Relaxed structures: Fm-3m Cu(111) on I4/mcm BaTe2(100)

12 cells of Cu(111) on 1 of BaTe2(100), with [01-1] along [010]; the film is strained by +2.3% and −4.8% in the plane and +1.0% along its normal. The learned potential PET-MAD placed the film on the substrate, for up to three pairs of terminations. DFT then relaxed up to 6 Å on each side of the interface, with the rest of the substrate held and the rest of the film rigid, and the same atoms of each slab alone.

The interface (14 Ba, 72 Cu and 28 Te atoms), relaxed in r2SCAN+rVV10:
114
Lattice="7.2063 0 0 0 8.9406 0 0 0 50.4" pbc="T T F"
Te 2.488 0.007 7.208
Te 4.719 4.472 7.205
Ba 0 2.237 8.36
Ba 0.005 6.707 8.356
Te 2.7 4.472 9.112
Te 4.51 8.939 9.114
Te 0.953 -0.001 10.858
Te 6.254 4.476 10.859
Ba 3.601 2.234 11.83
Ba 3.602 6.705 11.83
Te 6.219 0 12.845
Te 0.987 4.47 12.845
Te 2.616 0 14.474
Te 4.59 4.47 14.474
Ba 0 2.235 15.461
Ba 0 6.705 15.461
Te 4.59 0 16.449
Te 2.616 4.47 16.449
Te 0.987 0 18.077
Te 6.219 4.47 18.077
Ba 3.603 2.235 19.065
Ba 3.603 6.705 19.065
Te 6.219 0 20.052
Te 0.987 4.47 20.052
Te 2.616 0 21.68
Te 4.59 4.47 21.68
Ba 0 2.235 22.668
Ba 0 6.705 22.668
Te 4.59 0 23.655
Te 2.616 4.47 23.655
Te 0.987 0 25.284
Te 6.219 4.47 25.284
Ba 3.598 2.232 26.259
Ba 3.608 6.702 26.26
Te 6.188 0.01 27.236
Te 1.019 4.479 27.235
Te 4.702 4.447 28.807
Te 2.506 8.918 28.809
Ba 0.038 2.238 29.809
Ba 7.17 6.708 29.809
Te 4.643 0.032 30.793
Te 2.568 4.502 30.793
Cu 1.194 0.946 32.982
Cu 3.607 0.974 32.957
Cu 6.039 1 32.956
Cu 2.403 3.143 32.964
Cu 0.012 3.218 33.004
Cu 4.832 3.219 32.957
Cu 3.624 5.443 32.954
Cu 6.036 5.416 32.981
Cu 1.191 5.472 32.958
Cu 4.828 7.613 32.963
Cu 0.013 7.688 33.004
Cu 2.4 7.69 32.956
Cu 0.013 1.787 35.038
Cu 2.42 1.783 35
Cu 4.812 1.79 35.004
Cu 1.221 4.033 35.024
Cu 3.611 4.02 35.005
Cu 6.01 4.014 35.031
Cu 0.012 6.257 35.039
Cu 2.418 6.26 35.003
Cu 4.811 6.254 34.999
Cu 1.22 8.483 35.032
Cu 3.619 8.491 35.005
Cu 6.009 8.504 35.023
Cu 0.015 0.371 37.085
Cu 2.416 0.377 37.083
Cu 4.809 0.382 37.084
Cu 1.217 2.61 37.083
Cu 3.613 2.615 37.085
Cu 6.013 2.608 37.091
Cu 0.006 4.841 37.085
Cu 4.812 4.847 37.083
Cu 2.419 4.852 37.084
Cu 1.216 7.078 37.092
Cu 3.615 7.085 37.085
Cu 6.012 7.081 37.082
Cu 1.212 1.206 39.141
Cu 3.614 1.206 39.141
Cu 6.016 1.206 39.141
Cu 0.011 3.441 39.141
Cu 2.413 3.441 39.141
Cu 4.815 3.441 39.141
Cu 1.212 5.676 39.141
Cu 3.614 5.676 39.141
Cu 6.016 5.676 39.141
Cu 0.011 7.911 39.141
Cu 2.413 7.911 39.141
Cu 4.815 7.911 39.141
Cu 0.009 2.015 41.185
Cu 2.411 2.015 41.185
Cu 4.813 2.015 41.185
Cu 1.21 4.25 41.185
Cu 3.612 4.25 41.185
Cu 6.014 4.25 41.185
Cu 0.009 6.485 41.185
Cu 2.411 6.485 41.185
Cu 4.813 6.485 41.185
Cu 1.21 8.72 41.185
Cu 3.612 8.72 41.185
Cu 6.014 8.72 41.185
Cu 0.01 0.586 43.225
Cu 2.412 0.586 43.225
Cu 4.814 0.586 43.225
Cu 1.211 2.821 43.225
Cu 3.613 2.821 43.225
Cu 6.015 2.821 43.225
Cu 0.01 5.056 43.225
Cu 2.412 5.056 43.225
Cu 4.814 5.056 43.225
Cu 1.211 7.291 43.225
Cu 3.613 7.291 43.225
Cu 6.015 7.291 43.225

The slab of I4/mcm BaTe2(100) alone (14 Ba and 28 Te atoms), relaxed in r2SCAN+rVV10:
42
Lattice="7.2063 0 0 0 8.9406 0 0 0 38.4" pbc="T T F"
Te 2.488 0.007 7.347
Te 4.719 4.472 7.344
Ba 0 2.237 8.499
Ba 0.005 6.707 8.495
Te 2.7 4.472 9.251
Te 4.51 8.939 9.254
Te 0.953 -0.001 10.997
Te 6.254 4.476 10.998
Ba 3.601 2.234 11.969
Ba 3.602 6.705 11.97
Te 6.219 0 12.985
Te 0.987 4.47 12.985
Te 2.616 0 14.613
Te 4.59 4.47 14.613
Ba 0 2.235 15.601
Ba 0 6.705 15.601
Te 4.59 0 16.588
Te 2.616 4.47 16.588
Te 0.987 0 18.216
Te 6.219 4.47 18.216
Ba 3.603 2.235 19.204
Ba 3.603 6.705 19.204
Te 6.219 0 20.191
Te 0.987 4.47 20.191
Te 2.616 0 21.82
Te 4.59 4.47 21.82
Ba 0 2.235 22.807
Ba 0 6.705 22.807
Te 4.59 0 23.794
Te 2.616 4.47 23.794
Te 0.987 0 25.423
Te 6.219 4.47 25.423
Ba 3.603 2.234 26.447
Ba 3.603 6.705 26.448
Te 6.254 0 27.418
Te 0.952 4.468 27.417
Te 4.512 4.468 29.139
Te 2.692 8.939 29.139
Ba 0 2.233 29.922
Ba 7.205 6.703 29.918
Te 4.718 8.937 31.05
Te 2.488 4.47 31.051

The strained slab of Fm-3m Cu(111) alone (72 Cu atoms), relaxed in r2SCAN+rVV10:
72
Lattice="7.2063 0 0 0 8.9406 0 0 0 24" pbc="T T F"
Cu 1.214 0.959 6.86
Cu 3.616 0.96 6.858
Cu 6.019 0.96 6.859
Cu 0.013 3.194 6.859
Cu 2.415 3.195 6.859
Cu 4.817 3.195 6.858
Cu 1.213 5.43 6.86
Cu 3.615 5.43 6.858
Cu 6.018 5.43 6.859
Cu 0.013 7.665 6.86
Cu 2.415 7.665 6.859
Cu 4.817 7.666 6.858
Cu 0.013 1.777 8.902
Cu 2.415 1.778 8.902
Cu 4.817 1.778 8.902
Cu 1.214 4.012 8.903
Cu 3.616 4.013 8.902
Cu 6.018 4.013 8.902
Cu 0.012 6.247 8.903
Cu 2.414 6.248 8.902
Cu 4.816 6.248 8.902
Cu 1.213 8.482 8.903
Cu 3.615 8.484 8.901
Cu 6.017 8.483 8.902
Cu 0.011 0.357 10.971
Cu 2.413 0.357 10.971
Cu 4.815 0.357 10.97
Cu 1.213 2.592 10.971
Cu 3.615 2.593 10.97
Cu 6.017 2.592 10.971
Cu 0.012 4.827 10.971
Cu 2.414 4.828 10.971
Cu 4.816 4.828 10.97
Cu 1.212 7.062 10.971
Cu 3.614 7.063 10.97
Cu 6.016 7.063 10.971
Cu 1.212 1.184 13.028
Cu 3.614 1.184 13.028
Cu 6.016 1.184 13.028
Cu 0.011 3.419 13.028
Cu 2.413 3.419 13.028
Cu 4.815 3.419 13.028
Cu 1.212 5.654 13.028
Cu 3.614 5.654 13.028
Cu 6.016 5.654 13.028
Cu 0.011 7.889 13.028
Cu 2.413 7.889 13.028
Cu 4.815 7.889 13.028
Cu 0.009 1.993 15.071
Cu 2.411 1.993 15.071
Cu 4.813 1.993 15.071
Cu 1.21 4.228 15.071
Cu 3.612 4.228 15.071
Cu 6.014 4.228 15.071
Cu 0.009 6.463 15.071
Cu 2.411 6.463 15.071
Cu 4.813 6.463 15.071
Cu 1.21 8.698 15.071
Cu 3.612 8.698 15.071
Cu 6.014 8.698 15.071
Cu 0.01 0.563 17.112
Cu 2.412 0.563 17.112
Cu 4.814 0.563 17.112
Cu 1.211 2.799 17.112
Cu 3.613 2.799 17.112
Cu 6.015 2.799 17.112
Cu 0.01 5.034 17.112
Cu 2.412 5.034 17.112
Cu 4.814 5.034 17.112
Cu 1.211 7.269 17.112
Cu 3.613 7.269 17.112
Cu 6.015 7.269 17.112
